Relaxed structures from a DFT study of these cases:
- isopropoxodimethylaluminium adsorbed on a full inhibitor layer of acetylacetone (enol) (bound by Hacac + OH* → C5H7O2* + H2O; 3.6 per nm²) on amorphous Al2O3 with 7.2 OH per nm²
- the reaction O-H* + AlMe2(OiPr) → O-AlMe(OiPr)* + CH4 (AlMe2(OiPr) = isopropoxodimethylaluminium) at a full inhibitor layer of acetylacetone (enol) (bound by Hacac + OH* → C5H7O2* + H2O; 3.6 per nm²) on amorphous Al2O3 with 7.2 OH per nm²
- the reaction O-H* + AlMe2(OiPr) → O-AlMe2* + iPrOH (AlMe2(OiPr) = isopropoxodimethylaluminium) at a full inhibitor layer of acetylacetone (enol) (bound by Hacac + OH* → C5H7O2* + H2O; 3.6 per nm²) on amorphous Al2O3 with 7.2 OH per nm²
- the reaction [C5H7O2]* + AlMe2(OiPr) → Me* + [C5H7O2]AlMe(OiPr)* (AlMe2(OiPr) = isopropoxodimethylaluminium) at a full inhibitor layer of acetylacetone (enol) (bound by Hacac + OH* → C5H7O2* + H2O; 3.6 per nm²) on amorphous Al2O3 with 7.2 OH per nm²
- isopropoxodimethylaluminium adsorbed on a full inhibitor layer of acetylacetone (enol) (bound by Hacac + OH* → C5H7O2* + H2O; 3.6 per nm²), less one molecule per cell, on amorphous Al2O3 with 7.2 OH per nm²
- the reaction O-H* + AlMe2(OiPr) → O-AlMe2* + iPrOH (AlMe2(OiPr) = isopropoxodimethylaluminium) at a full inhibitor layer of acetylacetone (enol) (bound by Hacac + OH* → C5H7O2* + H2O; 3.6 per nm²), less one molecule per cell, on amorphous Al2O3 with 7.2 OH per nm²
- the reaction O-H* + AlMe2(OiPr) → O-AlMe(OiPr)* + CH4 (AlMe2(OiPr) = isopropoxodimethylaluminium) at a full inhibitor layer of acetylacetone (enol) (bound by Hacac + OH* → C5H7O2* + H2O; 3.6 per nm²), less one molecule per cell, on amorphous Al2O3 with 7.2 OH per nm²
- the reaction [C5H7O2]* + AlMe2(OiPr) → Me* + [C5H7O2]AlMe(OiPr)* (AlMe2(OiPr) = isopropoxodimethylaluminium) at a full inhibitor layer of acetylacetone (enol) (bound by Hacac + OH* → C5H7O2* + H2O; 3.6 per nm²), less one molecule per cell, on amorphous Al2O3 with 7.2 OH per nm²

They can include metastable forms and reference structures, such as a clean host or a free molecule. Learned potentials proposed many of the starting structures, and made any amorphous part.

A slab (Al37C20H45O65), relaxed in r2SCAN+rVV10 with the first 52 atoms held:
167
Lattice="10.3634 0 0 -0.0736 10.699 0 0 0 30" pbc="T T F"
H 0.559 4.656 6
H 9.607 0.713 6.199
H 5.632 10.403 6.731
O 0.467 5.129 6.829
O 9.748 10.666 6.761
H 9.216 6.821 7.071
O 5.081 10.394 7.52
H 5.85 3.325 7.611
H 1.074 0.032 7.696
O 8.667 6.339 7.703
O 9.895 2.857 7.856
O 7.309 9.059 7.923
O 7.394 1.112 8.008
O 5.21 2.731 8.013
O 2.407 3.369 8.13
Al 9.449 4.684 8.081
Al 1.776 5.05 8.104
O 2.843 6.349 8.106
Al 8.641 10.293 8.097
O 1.708 0.529 8.281
Al 1.059 2.227 8.485
Al 5.694 1.061 8.626
O 7.882 4.029 8.639
O 9.609 8.793 8.656
Al 8.473 2.212 8.85
Al 5.698 9.097 8.78
Al 8.071 7.672 8.858
O 3.776 9.044 9.201
Al 3.864 3.176 9.336
O 0.419 4.942 9.326
O 9.387 0.712 9.424
Al 3.141 7.388 9.432
O 4.031 1.361 9.509
O 6.329 7.542 9.528
Al 2.936 10.63 9.5
O 5.972 10.427 9.972
Al 6.879 4.149 10.114
O 0.801 2.328 10.245
O 5.134 4.168 10.174
Al 10.305 8.272 10.16
O 1.593 7.613 10.329
O 9.011 7.104 10.36
O 7.605 2.534 10.503
O 2.728 4.054 10.619
Al 0.226 0.58 10.739
O 4.096 6.629 10.674
Al 0.954 4.024 10.781
O 1.936 10.629 10.955
O 7.274 5.504 11.122
Al 5.875 6.843 11.183
O 9.971 9.604 11.252
Al 4.009 4.947 11.604
Al 8.88 5.958 11.724
Al 5.916 10.116 11.655
O 10.026 4.591 11.91
Al 8.043 1.818 12.078
Al 1.996 7.263 12.064
O 9.729 1.261 12.23
O 6.419 8.44 12.224
O 2.482 5.648 12.541
O 4.414 10.47 12.549
O 6.886 0.585 12.583
O 5.218 5.984 12.61
O 0.272 7.409 12.625
O 4.586 3.502 12.68
Al 2.554 10.392 12.685
Al 10.094 9.112 12.891
O 2.737 8.538 13.053
O 7.749 3.156 13.171
O 2.365 1.364 13.37
O 8.618 5.935 13.587
O 0.844 10.23 13.571
Al 0.379 1.23 13.749
Al 6.075 3.265 13.717
Al 3.553 2.56 13.767
Al 9.577 4.318 13.776
O 0.413 3 13.945
Al 7.111 8.441 13.92
O 8.865 8.535 13.995
Al 5.384 0.178 14.079
Al 2.283 5.314 14.261
Al 5.163 6.091 14.308
Al 9.993 7.001 14.403
O 5.097 1.866 14.464
H 1.226 3.273 14.454
O 0.584 5.511 14.556
O 2.773 3.751 14.737
O 6.032 4.635 14.804
O 3.504 6.551 14.848
O 6.712 9.961 14.799
O 6.506 7.097 14.872
Al 2.88 8.317 14.892
O 3.911 9.9 15.033
O 9.505 1.119 15.141
O 1.015 8.095 15.132
O 8.722 4.143 15.41
Al 7.542 5.53 15.358
H 0.568 8.873 15.515
Al 8.089 0.043 15.794
O 7.437 1.739 16.042
H 3.957 10.158 15.988
O 8.992 6.67 16.099
Al 9.091 2.606 16.164
O 9.418 9.669 16.435
O 0.516 3.033 16.633
H 6.736 1.893 16.68
H 1.155 0.573 16.835
H 3.386 7.195 16.797
O 3.158 8.133 16.781
H 4.979 2.113 16.866
H 3.042 3.554 16.93
H 1.108 6.582 16.868
O 6.804 5.326 17.078
H 1.609 9.63 17.151
H 2.279 5.062 17.314
C 9.415 6.503 17.331
O 7.17 10.32 17.495
C 0.988 10.435 17.537
C 9.924 10.066 17.561
C 1.06 3.395 17.724
C 2.406 4.036 17.667
C 0.445 6.866 17.675
H 0.557 7.939 17.805
O 3.963 10.497 17.805
H 2.9 1.488 17.881
C 4.953 2.005 17.954
O 8.731 2.567 18.048
H 6.21 8.004 17.955
C 7.365 5.44 18.201
C 3.811 1.08 18.339
H 5.896 1.59 18.315
H 5.056 6.731 18.253
H 4.827 2.999 18.377
C 8.642 5.991 18.352
Al 3.779 8.843 18.371
H 1.424 0.037 18.512
H 0.736 6.389 18.608
C 5.374 7.722 18.598
C 7.764 10.249 18.613
H 2.868 4.073 18.652
C 9.163 10.21 18.705
C 0.437 3.228 18.963
C 9.486 2.794 19.058
H 6.787 3.775 19.329
H 5.597 5.068 19.332
H 9.094 5.965 19.334
C 6.662 4.857 19.384
H 5.745 7.582 19.617
H 6.063 9.677 19.741
H 9.653 10.38 19.653
C 3.594 1.073 19.849
H 0.978 3.47 19.868
C 2.551 8.482 19.891
H 1.535 8.887 19.871
C 6.946 10.3 19.862
H 6.671 0.622 20.025
H 2.451 7.394 20.001
H 2.723 0.481 20.13
H 3.445 2.093 20.211
H 7.067 5.221 20.326
H 4.459 0.651 20.365
H 7.866 2.295 20.382
C 8.91 2.586 20.429
H 7.52 9.984 20.731
H 3.012 8.827 20.825
H 9.474 1.808 20.948
H 9.003 3.497 21.024

A slab (Al36C15H32O64), relaxed in r2SCAN+rVV10 with the first 52 atoms held:
147
Lattice="10.3634 0 0 -0.0736 10.699 0 0 0 30" pbc="T T F"
H 0.559 4.656 6
H 9.607 0.713 6.199
H 5.632 10.403 6.731
O 0.467 5.129 6.829
O 9.748 10.666 6.761
H 9.216 6.821 7.071
O 5.081 10.394 7.52
H 5.85 3.325 7.611
H 1.074 0.032 7.696
O 8.667 6.339 7.703
O 9.895 2.857 7.856
O 7.309 9.059 7.923
O 7.394 1.112 8.008
O 5.21 2.731 8.013
O 2.407 3.369 8.13
Al 9.449 4.684 8.081
Al 1.776 5.05 8.104
O 2.843 6.349 8.106
Al 8.641 10.293 8.097
O 1.708 0.529 8.281
Al 1.059 2.227 8.485
Al 5.694 1.061 8.626
O 7.882 4.029 8.639
O 9.609 8.793 8.656
Al 8.473 2.212 8.85
Al 5.698 9.097 8.78
Al 8.071 7.672 8.858
O 3.776 9.044 9.201
Al 3.864 3.176 9.336
O 0.419 4.942 9.326
O 9.387 0.712 9.424
Al 3.141 7.388 9.432
O 4.031 1.361 9.509
O 6.329 7.542 9.528
Al 2.936 10.63 9.5
O 5.972 10.427 9.972
Al 6.879 4.149 10.114
O 0.801 2.328 10.245
O 5.134 4.168 10.174
Al 10.305 8.272 10.16
O 1.593 7.613 10.329
O 9.011 7.104 10.36
O 7.605 2.534 10.503
O 2.728 4.054 10.619
Al 0.226 0.58 10.739
O 4.096 6.629 10.674
Al 0.954 4.024 10.781
O 1.936 10.629 10.955
O 7.274 5.504 11.122
Al 5.875 6.843 11.183
O 9.971 9.604 11.252
Al 4.009 4.947 11.604
Al 5.901 10.114 11.638
Al 8.885 5.951 11.721
O 10.025 4.573 11.917
Al 8.027 1.83 12.084
Al 2.002 7.263 12.069
O 9.714 1.266 12.223
O 6.429 8.445 12.194
O 4.392 10.484 12.498
O 6.835 0.623 12.556
O 2.496 5.649 12.553
O 5.228 5.988 12.619
O 0.266 7.399 12.614
O 4.555 3.533 12.723
Al 2.547 10.398 12.686
Al 10.098 9.104 12.894
O 2.716 8.541 13.067
O 7.732 3.164 13.189
O 2.356 1.369 13.379
O 8.616 5.921 13.593
O 0.836 10.228 13.578
Al 6.057 3.292 13.74
Al 0.317 1.195 13.766
Al 3.531 2.567 13.808
Al 9.586 4.313 13.78
Al 7.127 8.45 13.877
Al 5.394 0.213 14.005
O 0.359 2.954 14.038
O 8.881 8.525 14.016
Al 2.306 5.319 14.28
Al 5.17 6.115 14.323
Al 10.013 6.989 14.386
O 5.094 1.882 14.471
H 1.205 3.24 14.492
O 0.59 5.486 14.498
O 6.716 9.973 14.69
O 2.731 3.743 14.801
O 6.538 7.116 14.841
O 6.046 4.657 14.85
O 3.516 6.558 14.871
Al 2.893 8.316 14.931
O 4.016 9.884 14.94
O 9.345 1.018 15.062
O 1 8.068 15.137
Al 7.571 5.564 15.333
O 8.739 4.141 15.441
H 0.632 8.817 15.625
Al 7.949 0.05 15.809
H 4.171 9.882 15.899
O 7.37 1.758 16.093
Al 9.058 2.545 16.106
O 9.12 6.637 16.086
O 0.509 2.475 16.611
H 6.672 1.966 16.715
O 3.076 8.5 16.739
O 9.136 9.837 16.829
H 0.997 5.171 16.868
H 3.029 2.747 16.957
H 1.291 6.901 16.968
O 6.828 5.681 17.08
H 3.317 7.668 17.149
H 2.711 1.036 17.196
C 9.62 6.245 17.236
O 6.572 10.297 17.208
C 0.723 6.085 17.408
C 2.57 2.028 17.641
C 1.105 2.308 17.721
H 0.823 8.839 17.928
O 8.681 2.731 17.982
C 9.131 9.483 18.066
C 7.417 5.758 18.191
C 8.801 5.938 18.307
C 6.727 9.786 18.355
H 0.971 5.963 18.461
H 3.05 2.049 18.618
H 4.708 9.168 18.567
C 0.11 9.209 18.665
C 7.983 9.404 18.848
C 0.434 2.365 18.949
C 9.422 2.589 19.007
H 0.506 10.165 19.027
C 5.486 9.632 19.18
H 9.269 5.772 19.267
H 6.008 4.674 19.355
C 6.556 5.617 19.409
H 5.814 6.419 19.399
H 0.046 8.526 19.512
H 5.116 10.626 19.45
H 0.989 2.23 19.867
H 8.066 9.028 19.858
H 5.657 9.06 20.091
H 7.668 2.787 20.212
C 8.74 2.662 20.346
H 7.127 5.663 20.335
H 8.931 1.752 20.918
H 9.132 3.499 20.93

A slab (Al36C15H32O64), relaxed in r2SCAN+rVV10 with the first 52 atoms held:
147
Lattice="10.3634 0 0 -0.0736 10.699 0 0 0 30" pbc="T T F"
H 0.559 4.656 6
H 9.607 0.713 6.199
H 5.632 10.403 6.731
O 0.467 5.129 6.829
O 9.748 10.666 6.761
H 9.216 6.821 7.071
O 5.081 10.394 7.52
H 5.85 3.325 7.611
H 1.074 0.032 7.696
O 8.667 6.339 7.703
O 9.895 2.857 7.856
O 7.309 9.059 7.923
O 7.394 1.112 8.008
O 5.21 2.731 8.013
O 2.407 3.369 8.13
Al 9.449 4.684 8.081
Al 1.776 5.05 8.104
O 2.843 6.349 8.106
Al 8.641 10.293 8.097
O 1.708 0.529 8.281
Al 1.059 2.227 8.485
Al 5.694 1.061 8.626
O 7.882 4.029 8.639
O 9.609 8.793 8.656
Al 8.473 2.212 8.85
Al 5.698 9.097 8.78
Al 8.071 7.672 8.858
O 3.776 9.044 9.201
Al 3.864 3.176 9.336
O 0.419 4.942 9.326
O 9.387 0.712 9.424
Al 3.141 7.388 9.432
O 4.031 1.361 9.509
O 6.329 7.542 9.528
Al 2.936 10.63 9.5
O 5.972 10.427 9.972
Al 6.879 4.149 10.114
O 0.801 2.328 10.245
O 5.134 4.168 10.174
Al 10.305 8.272 10.16
O 1.593 7.613 10.329
O 9.011 7.104 10.36
O 7.605 2.534 10.503
O 2.728 4.054 10.619
Al 0.226 0.58 10.739
O 4.096 6.629 10.674
Al 0.954 4.024 10.781
O 1.936 10.629 10.955
O 7.274 5.504 11.122
Al 5.875 6.843 11.183
O 9.971 9.604 11.252
Al 4.009 4.947 11.604
Al 5.9 10.115 11.639
Al 8.884 5.951 11.721
O 10.025 4.574 11.918
Al 8.028 1.83 12.084
Al 2.004 7.264 12.069
O 9.714 1.264 12.225
O 6.429 8.445 12.194
O 4.392 10.484 12.499
O 6.835 0.623 12.557
O 2.496 5.649 12.552
O 5.228 5.988 12.619
O 0.267 7.399 12.616
O 4.557 3.532 12.722
Al 2.547 10.396 12.685
Al 10.098 9.104 12.894
O 2.718 8.54 13.068
O 7.735 3.164 13.189
O 2.353 1.368 13.38
O 8.615 5.921 13.593
O 0.837 10.225 13.578
Al 6.058 3.288 13.742
Al 0.322 1.195 13.766
Al 3.53 2.566 13.805
Al 9.583 4.312 13.78
Al 7.127 8.449 13.877
Al 5.395 0.212 14.007
O 0.358 2.954 14.036
O 8.882 8.525 14.017
Al 2.306 5.319 14.278
Al 5.17 6.113 14.323
Al 10.015 6.99 14.388
O 5.089 1.88 14.471
H 1.204 3.241 14.489
O 0.59 5.486 14.5
O 6.716 9.972 14.693
O 2.731 3.743 14.797
O 6.537 7.115 14.839
O 6.047 4.654 14.85
O 3.517 6.555 14.872
Al 2.895 8.314 14.932
O 4.016 9.882 14.942
O 9.36 1.017 15.074
O 1.002 8.068 15.14
Al 7.572 5.565 15.331
O 8.74 4.143 15.444
H 0.633 8.826 15.615
Al 7.949 0.058 15.807
H 4.174 9.879 15.901
O 7.362 1.769 16.055
Al 9.059 2.545 16.105
O 9.117 6.636 16.087
O 0.518 2.517 16.61
H 6.661 1.977 16.675
O 3.083 8.492 16.74
O 9.127 9.834 16.829
H 0.994 5.166 16.872
H 3.032 2.882 16.976
H 1.284 6.896 16.967
O 6.82 5.691 17.075
H 3.316 7.656 17.147
H 2.772 1.159 17.164
C 9.615 6.236 17.235
O 6.571 10.326 17.211
C 0.718 6.08 17.41
C 2.593 2.13 17.638
C 1.119 2.354 17.716
H 0.806 8.815 17.926
O 8.68 2.662 17.977
C 9.116 9.462 18.059
C 7.407 5.762 18.187
C 8.795 5.921 18.303
C 6.714 9.785 18.345
H 0.965 5.96 18.464
H 4.697 9.159 18.548
H 3.066 2.139 18.619
C 0.091 9.181 18.663
C 7.963 9.375 18.834
C 0.444 2.366 18.946
C 9.426 2.525 19.004
H 0.488 10.135 19.031
C 5.47 9.63 19.164
H 9.261 5.743 19.262
H 6.022 4.683 19.386
C 6.542 5.643 19.403
H 5.775 6.42 19.354
H 5.092 10.623 19.425
H 0.023 8.494 19.506
H 8.038 8.973 19.835
H 1.004 2.241 19.862
H 5.637 9.062 20.078
C 8.715 2.508 20.324
H 7.104 5.747 20.33
H 8.105 1.601 20.379
H 8.034 3.359 20.386
H 9.405 2.525 21.167

A slab (Al37C20H45O65), relaxed in r2SCAN+rVV10 with the first 52 atoms held:
167
Lattice="10.3634 0 0 -0.0736 10.699 0 0 0 30" pbc="T T F"
H 0.559 4.656 6
H 9.607 0.713 6.199
H 5.632 10.403 6.731
O 0.467 5.129 6.829
O 9.748 10.666 6.761
H 9.216 6.821 7.071
O 5.081 10.394 7.52
H 5.85 3.325 7.611
H 1.074 0.032 7.696
O 8.667 6.339 7.703
O 9.895 2.857 7.856
O 7.309 9.059 7.923
O 7.394 1.112 8.008
O 5.21 2.731 8.013
O 2.407 3.369 8.13
Al 9.449 4.684 8.081
Al 1.776 5.05 8.104
O 2.843 6.349 8.106
Al 8.641 10.293 8.097
O 1.708 0.529 8.281
Al 1.059 2.227 8.485
Al 5.694 1.061 8.626
O 7.882 4.029 8.639
O 9.609 8.793 8.656
Al 8.473 2.212 8.85
Al 5.698 9.097 8.78
Al 8.071 7.672 8.858
O 3.776 9.044 9.201
Al 3.864 3.176 9.336
O 0.419 4.942 9.326
O 9.387 0.712 9.424
Al 3.141 7.388 9.432
O 4.031 1.361 9.509
O 6.329 7.542 9.528
Al 2.936 10.63 9.5
O 5.972 10.427 9.972
Al 6.879 4.149 10.114
O 0.801 2.328 10.245
O 5.134 4.168 10.174
Al 10.305 8.272 10.16
O 1.593 7.613 10.329
O 9.011 7.104 10.36
O 7.605 2.534 10.503
O 2.728 4.054 10.619
Al 0.226 0.58 10.739
O 4.096 6.629 10.674
Al 0.954 4.024 10.781
O 1.936 10.629 10.955
O 7.274 5.504 11.122
Al 5.875 6.843 11.183
O 9.971 9.604 11.252
Al 4.009 4.947 11.604
Al 5.908 10.112 11.649
Al 8.879 5.958 11.725
O 10.026 4.585 11.911
Al 8.033 1.824 12.085
Al 1.983 7.261 12.059
O 9.715 1.249 12.242
O 6.425 8.454 12.235
O 2.484 5.65 12.526
O 4.402 10.474 12.528
O 6.854 0.599 12.593
O 5.223 5.987 12.611
O 0.26 7.414 12.619
O 4.582 3.513 12.705
Al 2.546 10.396 12.684
Al 10.081 9.114 12.893
O 2.723 8.533 13.044
O 7.744 3.167 13.172
O 2.351 1.364 13.373
O 8.612 5.938 13.582
O 0.843 10.218 13.575
Al 0.347 1.199 13.782
Al 3.535 2.564 13.778
Al 6.076 3.263 13.751
Al 9.584 4.327 13.768
Al 7.115 8.473 13.941
Al 5.398 0.205 14.035
O 0.368 2.967 14.004
O 8.87 8.545 14.02
Al 2.292 5.314 14.243
Al 5.179 6.098 14.31
Al 9.987 7.003 14.4
O 5.069 1.867 14.482
H 1.209 3.254 14.469
O 0.59 5.514 14.493
O 2.735 3.749 14.742
O 6.048 4.645 14.826
O 3.511 6.548 14.834
O 6.688 9.988 14.818
O 6.521 7.109 14.867
Al 2.862 8.3 14.872
O 3.912 9.87 14.976
O 0.994 8.1 15.142
O 9.477 1.033 15.184
O 8.775 4.175 15.421
Al 7.567 5.548 15.354
H 0.594 8.884 15.55
Al 7.957 0.15 15.883
O 7.406 1.912 15.885
H 3.949 10.122 15.912
Al 9.149 2.605 16.119
O 9.061 6.656 16.094
H 6.697 2.135 16.494
O 0.601 2.855 16.615
H 0.977 5.397 16.743
O 3.083 8.132 16.749
H 3.366 7.209 16.771
O 9.06 9.735 16.797
H 3.176 2.749 16.962
O 6.841 5.434 17.085
H 1.181 7.095 17.102
H 2.526 0.273 17.289
C 9.561 6.283 17.254
H 6.049 8.336 17.321
O 6.823 0.106 17.448
C 0.664 6.199 17.419
H 4.224 0.697 17.524
H 2.774 4.362 17.469
C 1.195 2.971 17.734
C 2.652 3.308 17.732
H 0.882 8.988 17.725
C 3.394 0.12 17.946
O 8.749 2.554 17.97
H 5.276 7.002 18.113
C 9.26 9.709 18.069
C 7.431 5.496 18.198
C 5.5 8.069 18.228
C 8.773 5.882 18.316
Al 3.726 8.911 18.297
H 0.932 5.942 18.44
C 0.222 9.236 18.548
H 3.099 3.133 18.709
C 7.099 10.659 18.662
H 3.139 0.619 18.887
C 0.517 2.844 18.95
C 9.506 2.656 19.001
C 8.337 10.133 19.018
H 6.194 8.149 19.067
H 6.404 3.977 19.239
H 0.124 8.367 19.197
H 0.701 10.009 19.153
H 9.27 5.716 19.262
C 6.663 5.027 19.393
H 5.728 1.323 19.452
H 5.729 5.583 19.465
C 6.208 0.383 19.729
O 2.818 8.351 19.686
H 3.256 6.33 19.753
H 5.344 10.335 19.824
H 1.068 2.933 19.876
H 8.605 10.042 20.062
H 7.775 2.522 20.261
H 7.222 5.137 20.32
C 8.854 2.582 20.351
H 0.891 6.667 20.433
C 3.001 7.176 20.424
H 6.699 0.476 20.696
H 9.218 1.7 20.884
H 5.069 7.58 20.92
H 9.126 3.453 20.951
C 1.704 6.823 21.145
C 4.138 7.331 21.431
H 1.815 5.915 21.744
H 1.417 7.648 21.803
H 4.291 6.414 22.007
H 3.901 8.142 22.124

A slab (Al37C17H37O64), relaxed in r2SCAN+rVV10 with the first 52 atoms held:
155
Lattice="10.3634 0 0 -0.0736 10.699 0 0 0 30" pbc="T T F"
H 0.559 4.656 6
H 9.607 0.713 6.199
H 5.632 10.403 6.731
O 0.467 5.129 6.829
O 9.748 10.666 6.761
H 9.216 6.821 7.071
O 5.081 10.394 7.52
H 5.85 3.325 7.611
H 1.074 0.032 7.696
O 8.667 6.339 7.703
O 9.895 2.857 7.856
O 7.309 9.059 7.923
O 7.394 1.112 8.008
O 5.21 2.731 8.013
O 2.407 3.369 8.13
Al 9.449 4.684 8.081
Al 1.776 5.05 8.104
O 2.843 6.349 8.106
Al 8.641 10.293 8.097
O 1.708 0.529 8.281
Al 1.059 2.227 8.485
Al 5.694 1.061 8.626
O 7.882 4.029 8.639
O 9.609 8.793 8.656
Al 8.473 2.212 8.85
Al 5.698 9.097 8.78
Al 8.071 7.672 8.858
O 3.776 9.044 9.201
Al 3.864 3.176 9.336
O 0.419 4.942 9.326
O 9.387 0.712 9.424
Al 3.141 7.388 9.432
O 4.031 1.361 9.509
O 6.329 7.542 9.528
Al 2.936 10.63 9.5
O 5.972 10.427 9.972
Al 6.879 4.149 10.114
O 0.801 2.328 10.245
O 5.134 4.168 10.174
Al 10.305 8.272 10.16
O 1.593 7.613 10.329
O 9.011 7.104 10.36
O 7.605 2.534 10.503
O 2.728 4.054 10.619
Al 0.226 0.58 10.739
O 4.096 6.629 10.674
Al 0.954 4.024 10.781
O 1.936 10.629 10.955
O 7.274 5.504 11.122
Al 5.875 6.843 11.183
O 9.971 9.604 11.252
Al 4.009 4.947 11.604
Al 8.884 5.958 11.72
Al 5.918 10.137 11.663
O 10.026 4.578 11.912
Al 8.06 1.818 12.075
Al 1.976 7.246 12.05
O 9.75 1.264 12.244
O 6.414 8.454 12.23
O 2.483 5.644 12.545
O 6.919 0.586 12.568
O 5.212 5.984 12.61
O 0.244 7.389 12.597
O 4.406 10.483 12.556
O 4.591 3.491 12.704
Al 2.55 10.392 12.668
Al 10.09 9.102 12.892
O 2.709 8.534 13.016
O 7.776 3.161 13.176
O 2.36 1.351 13.399
O 8.605 5.925 13.577
O 0.847 10.213 13.574
Al 6.091 3.219 13.744
Al 0.381 1.203 13.78
Al 3.554 2.55 13.792
Al 9.561 4.301 13.76
Al 7.113 8.464 13.923
O 0.375 2.97 14.027
O 8.869 8.533 14.011
Al 5.318 0.108 14.141
Al 2.285 5.314 14.266
Al 5.16 6.087 14.31
Al 9.975 6.982 14.38
O 5.078 1.824 14.484
H 1.213 3.265 14.486
O 0.579 5.499 14.519
O 2.755 3.746 14.751
O 6.041 4.624 14.802
O 6.514 7.096 14.845
Al 2.862 8.293 14.833
O 6.74 9.983 14.82
O 3.499 6.555 14.867
O 0.971 8.066 15.08
O 4.104 9.676 15.073
O 9.516 1.055 15.197
Al 7.547 5.541 15.323
O 8.755 4.182 15.423
H 0.605 8.842 15.529
Al 8.027 0.141 15.846
O 7.415 1.885 15.865
Al 9.129 2.623 16.124
O 9.007 6.672 16.084
H 6.69 2.094 16.46
O 0.554 2.935 16.688
O 2.857 8.397 16.739
O 9.206 9.783 16.811
H 2.978 3.507 16.899
H 1.016 5.759 16.855
Al 4.291 9.529 16.889
H 2.79 0.797 17.09
O 6.784 5.439 17.05
H 2.992 7.527 17.119
C 9.456 6.403 17.285
H 0.945 7.452 17.258
O 6.923 0.051 17.433
H 6.548 8.246 17.378
H 4.401 1.343 17.514
C 0.548 6.483 17.529
H 5.151 7.218 17.525
C 3.696 0.517 17.643
C 5.517 8.229 17.732
C 1.078 3.162 17.821
H 1.153 9.39 17.753
C 2.513 3.585 17.879
O 8.657 2.601 17.964
C 9.432 9.859 18.072
H 2.562 4.624 18.219
C 7.315 5.595 18.179
C 8.644 6.012 18.333
H 3.049 2.982 18.612
H 0.781 6.241 18.564
C 0.472 9.665 18.552
H 3.424 0.484 18.704
C 7.196 10.625 18.651
H 5.549 8.334 18.824
C 9.355 2.804 19.02
C 0.351 3.067 19.016
C 8.465 10.189 19.019
H 0.814 10.615 18.973
H 6.003 4.294 19.222
H 9.098 5.939 19.31
C 6.463 5.274 19.366
H 5.656 6.009 19.403
H 0.519 8.922 19.351
H 5.892 1.309 19.493
H 5.334 10.337 19.632
C 6.267 0.304 19.696
H 0.857 3.251 19.955
H 8.741 10.167 20.064
H 7.56 2.797 20.189
C 8.634 2.747 20.336
H 7.016 5.301 20.303
H 6.69 0.259 20.698
H 8.871 1.805 20.837
H 8.958 3.556 20.992
